Relaxed structures: P42/mnm IrO2(110) on I41md NbAs(001)

5 cells of IrO2(110) on 8 of NbAs(001), with [1-11] along [010]; the film is strained by −2.2% and −2.3% in the plane and +1.1% along its normal. The learned potential PET-MAD placed the film on the substrate, for up to three pairs of terminations. DFT then relaxed up to 6 Å on each side of the interface, with the rest of the substrate held and the rest of the film rigid, and the same atoms of each slab alone.

The interface (32 As, 40 Ir, 32 Nb and 80 O atoms), relaxed in r2SCAN+rVV10:
184
Lattice="6.9071 0 0 0 13.8142 0 0 0 38.4" pbc="T T F"
As 1.724 1.72 7.577
As 5.178 1.72 7.577
As 1.724 5.173 7.577
As 5.178 5.173 7.577
As 1.724 8.627 7.577
As 5.178 8.627 7.577
As 1.724 12.081 7.577
As 5.178 12.081 7.577
Nb 0 3.447 8.501
Nb 3.454 3.447 8.501
Nb 0 6.901 8.501
Nb 3.454 6.901 8.501
Nb 0 10.354 8.501
Nb 3.454 10.354 8.501
Nb 0 13.808 8.501
Nb 3.454 13.808 8.501
As 0.001 1.72 10.5
As 3.454 1.72 10.5
As 0.001 5.173 10.5
As 3.454 5.173 10.5
As 0.001 8.627 10.5
As 3.454 8.627 10.5
As 0.001 12.081 10.5
As 3.454 12.081 10.5
Nb 1.728 3.448 11.473
Nb 5.182 3.448 11.473
Nb 1.728 6.902 11.473
Nb 5.182 6.902 11.473
Nb 1.728 10.355 11.473
Nb 5.182 10.355 11.473
Nb 1.728 13.809 11.473
Nb 5.182 13.809 11.473
As 0.015 0 13.435
As 3.445 0.005 13.447
As 0.01 3.439 13.442
As 3.437 3.44 13.432
As 0.015 6.905 13.424
As 3.451 6.904 13.438
As 0.005 10.368 13.438
As 3.441 10.357 13.431
Nb 5.183 1.724 14.374
Nb 1.725 5.172 14.415
Nb 5.186 5.173 14.365
Nb 1.72 8.638 14.434
Nb 5.189 8.633 14.37
Nb 1.727 12.096 14.428
Nb 5.174 12.084 14.377
Nb 1.724 1.718 14.488
As 5.304 0.045 16.337
As 5.064 3.414 16.329
As 5.305 6.95 16.332
As 5.076 10.293 16.343
As 1.799 3.501 16.445
As 1.736 6.881 16.364
As 1.691 10.411 16.384
As 1.636 13.773 16.488
Nb 6.848 5.112 17.219
Nb 3.501 12.159 17.171
Nb 3.594 5.316 17.413
Nb 3.412 1.64 17.504
Nb 0.086 1.84 17.518
Nb 3.546 8.478 17.47
Nb 6.871 8.768 17.475
Nb 6.682 11.969 17.56
O 1.797 8.654 18.748
O 4.456 0.462 18.84
O 6.119 3.14 18.854
O 0.507 5.865 18.888
O 3.094 11.441 18.874
O 4.189 9.203 19.38
O 3.615 2.636 19.529
O 6.369 8.077 19.458
O 0.076 0.896 19.599
O 5.612 11.982 19.57
Ir 4.542 7.245 19.722
Ir 6.038 10.04 19.658
Ir 1.843 1.773 19.757
Ir 3.249 4.567 19.79
O 1.52 3.692 19.866
Ir 0.482 12.792 19.887
O 2.184 13.677 20.027
Ir 5.296 1.77 20.077
O 5.002 5.363 20.136
Ir 1.162 7.268 20.112
Ir 2.498 10.036 20.103
Ir 3.889 12.826 20.078
Ir 6.723 4.509 20.168
O 2.87 6.431 20.279
O 0.792 10.884 20.269
O 4.614 0.381 21.308
O 6.04 3.099 21.346
O 1.842 8.655 21.32
O 3.298 11.387 21.317
O 0.452 5.921 21.362
O 1.827 1.776 21.991
O 3.238 4.494 22.045
O 4.667 7.3 22.004
O 5.906 10.051 21.99
O 0.405 12.84 22.034
Ir 1.139 0.387 23.25
Ir 3.916 5.908 23.242
Ir 5.286 8.673 23.248
Ir 6.661 11.424 23.241
Ir 4.598 0.378 23.267
O 6.348 1.232 23.285
O 4.228 2.29 23.265
Ir 2.531 3.143 23.257
Ir 5.983 3.14 23.283
O 0.833 3.995 23.289
O 5.613 5.055 23.279
Ir 0.458 5.911 23.29
O 2.215 6.758 23.281
O 0.081 7.825 23.277
Ir 1.836 8.668 23.27
O 3.586 9.518 23.273
O 1.46 10.58 23.253
Ir 3.217 11.431 23.264
O 4.968 12.28 23.275
O 2.838 13.344 23.25
O 1.835 1.763 24.506
O 3.216 4.526 24.506
O 4.598 7.289 24.506
O 5.979 10.052 24.506
O 0.453 12.814 24.506
O 4.594 0.384 25.231
O 5.975 3.147 25.231
O 0.45 5.91 25.231
O 1.831 8.672 25.231
O 3.212 11.435 25.231
O 0.077 0.915 26.474
Ir 1.833 1.766 26.476
Ir 5.285 1.765 26.473
O 3.587 2.614 26.483
O 1.458 3.678 26.474
Ir 3.214 4.529 26.476
Ir 6.667 4.528 26.473
O 4.968 5.377 26.483
O 2.839 6.441 26.474
Ir 1.141 7.291 26.473
Ir 4.596 7.292 26.476
O 6.35 8.14 26.483
O 4.221 9.204 26.474
Ir 2.523 10.054 26.473
Ir 5.977 10.055 26.476
O 0.824 10.903 26.483
O 5.602 11.967 26.474
Ir 0.451 12.817 26.476
Ir 3.904 12.816 26.473
O 2.206 13.665 26.483
O 4.6 0.383 27.691
O 5.981 3.146 27.691
O 0.455 5.909 27.691
O 1.837 8.672 27.691
O 3.218 11.434 27.691
O 1.824 1.771 28.433
O 3.205 4.534 28.433
O 4.586 7.297 28.433
O 5.968 10.06 28.433
O 0.442 12.823 28.433
Ir 4.575 0.395 29.619
Ir 5.956 3.158 29.619
Ir 0.43 5.921 29.619
Ir 1.812 8.684 29.619
Ir 3.193 11.447 29.619
Ir 1.121 0.397 29.71
O 6.322 1.249 29.725
Ir 2.503 3.16 29.71
O 0.796 4.011 29.725
Ir 3.884 5.923 29.71
O 2.177 6.774 29.725
Ir 5.266 8.685 29.71
O 3.559 9.537 29.725
Ir 6.647 11.448 29.71
O 4.94 12.3 29.725
O 4.208 2.304 29.76
O 5.59 5.067 29.76
O 0.064 7.83 29.76
O 1.445 10.592 29.76
O 2.827 13.355 29.76
O 1.792 1.787 30.885
O 3.173 4.55 30.885
O 4.555 7.313 30.885
O 5.936 10.076 30.885
O 0.411 12.839 30.885

The strained slab of P42/mnm IrO2(110) alone (40 Ir and 80 O atoms), relaxed in r2SCAN+rVV10:
120
Lattice="6.9071 0 0 0 13.8142 0 0 0 25.6" pbc="T T F"
O 4.601 0.382 6.757
O 5.983 3.145 6.757
O 0.457 5.908 6.757
O 1.839 8.67 6.758
O 3.22 11.433 6.757
O 0.106 0.901 7.906
O 1.488 3.663 7.906
O 2.869 6.426 7.906
O 4.25 9.189 7.906
O 5.632 11.952 7.906
Ir 1.86 1.753 8.039
Ir 5.31 1.754 7.95
O 3.608 2.608 7.977
Ir 3.241 4.516 8.039
Ir 6.691 4.517 7.95
O 4.989 5.371 7.977
Ir 1.166 7.28 7.951
Ir 4.622 7.279 8.039
O 6.371 8.134 7.978
Ir 2.547 10.043 7.951
Ir 6.004 10.042 8.039
O 0.845 10.896 7.978
Ir 0.478 12.805 8.039
Ir 3.929 12.806 7.95
O 2.226 13.659 7.977
O 4.609 0.377 9.214
O 5.991 3.14 9.214
O 0.465 5.902 9.214
O 1.846 8.666 9.214
O 3.228 11.429 9.214
O 1.711 1.826 9.958
O 3.092 4.589 9.958
O 4.473 7.352 9.958
O 5.855 10.114 9.958
O 0.329 12.877 9.958
O 4.192 2.311 11.145
O 5.574 5.074 11.145
O 0.047 7.837 11.145
O 1.429 10.6 11.145
O 2.811 13.362 11.145
Ir 1.109 0.401 11.193
Ir 4.566 0.4 11.174
O 6.313 1.254 11.213
Ir 2.49 3.164 11.193
Ir 5.947 3.162 11.174
O 0.787 4.017 11.213
Ir 0.421 5.926 11.174
Ir 3.872 5.927 11.193
O 2.169 6.78 11.213
Ir 1.802 8.688 11.174
Ir 5.253 8.69 11.193
O 3.55 9.543 11.213
Ir 3.184 11.451 11.174
Ir 6.634 11.453 11.193
O 4.931 12.306 11.213
O 1.811 1.777 12.435
O 3.192 4.54 12.435
O 4.574 7.302 12.435
O 5.955 10.065 12.435
O 0.43 12.828 12.435
O 4.57 0.398 13.16
O 5.951 3.161 13.16
O 0.426 5.923 13.16
O 1.807 8.686 13.16
O 3.189 11.449 13.16
O 0.053 0.929 14.403
Ir 1.809 1.78 14.405
Ir 5.262 1.779 14.402
O 3.563 2.628 14.412
O 1.434 3.692 14.403
Ir 3.19 4.543 14.405
Ir 6.643 4.542 14.402
O 4.945 5.391 14.412
O 2.816 6.455 14.403
Ir 1.117 7.304 14.402
Ir 4.572 7.305 14.405
O 6.326 8.154 14.412
O 4.197 9.218 14.403
Ir 2.499 10.067 14.402
Ir 5.953 10.068 14.405
O 0.8 10.916 14.412
O 5.579 11.98 14.403
Ir 0.428 12.831 14.405
Ir 3.88 12.83 14.402
O 2.182 13.679 14.412
O 4.576 0.397 15.62
O 5.957 3.16 15.62
O 0.432 5.922 15.62
O 1.813 8.685 15.62
O 3.194 11.448 15.62
O 1.8 1.785 16.361
O 3.181 4.548 16.361
O 4.563 7.311 16.361
O 5.944 10.073 16.361
O 0.419 12.836 16.361
Ir 4.551 0.409 17.547
Ir 5.932 3.172 17.547
Ir 0.407 5.935 17.547
Ir 1.788 8.698 17.547
Ir 3.17 11.46 17.547
Ir 1.098 0.411 17.639
Ir 2.479 3.173 17.639
Ir 3.861 5.936 17.639
Ir 5.242 8.699 17.639
Ir 6.623 11.462 17.639
O 6.298 1.262 17.654
O 4.184 2.318 17.689
O 0.772 4.025 17.654
O 5.566 5.08 17.689
O 2.154 6.788 17.654
O 0.04 7.843 17.689
O 3.535 9.551 17.654
O 1.422 10.606 17.689
O 4.916 12.314 17.654
O 2.803 13.369 17.689
O 1.768 1.801 18.814
O 3.15 4.564 18.814
O 4.531 7.327 18.814
O 5.913 10.089 18.814
O 0.387 12.852 18.814
